Relaxed crystal structures

NbV3O6 (P21), relaxed in r2SCAN+U:
{"group": "P2_1", "cell": {"a": 7.542, "b": 5.091, "c": 5.664, "beta": 97.28}, "sites": [["Nb", "2a", 0.8359, 0, 0.5586], ["V", "2a", 0.6447, 0.0128, 0.949], ["V", "2a", 0.3444, 0.0013, 0.5613], ["V", "2a", 0.1536, 0.0091, 0.9412], ["O", "2a", 0.7532, 0.7064, 0.7524], ["O", "2a", 0.8947, 0.1583, 0.8955], ["O", "2a", 0.5955, 0.1533, 0.596], ["O", "2a", 0.248, 0.3272, 0.7431], ["O", "2a", 0.4092, 0.8425, 0.9043], ["O", "2a", 0.0875, 0.8436, 0.5901]]}

NbV3O6 (R32), relaxed in r2SCAN+U:
{"group": "R32", "cell": {"a": 5.129, "c": 28.425}, "sites": [["Nb", "6c", 0, 0, 0.053], ["V", "6c", 0, 0, 0.1994], ["V", "6c", 0, 0, 0.2988], ["V", "6c", 0, 0, 0.4542], ["O", "9d", 0.2948, 0, 0], ["O", "9e", 0.3213, 0, 0.5], ["O", "18f", 0.6929, 0.0106, 0.2503]]}

NbV3O6 (R-3), relaxed in r2SCAN+U:
{"group": "R-3", "cell": {"a": 5.112, "c": 28.681}, "sites": [["V", "6c", 0, 0, 0.0746], ["V", "6c", 0, 0, 0.1708], ["V", "6c", 0, 0, 0.3247], ["Nb", "6c", 0, 0, 0.425], ["O", "18f", 0.6754, 0.9896, 0.1234], ["O", "18f", 0.2955, 0.9919, 0.3739]]}
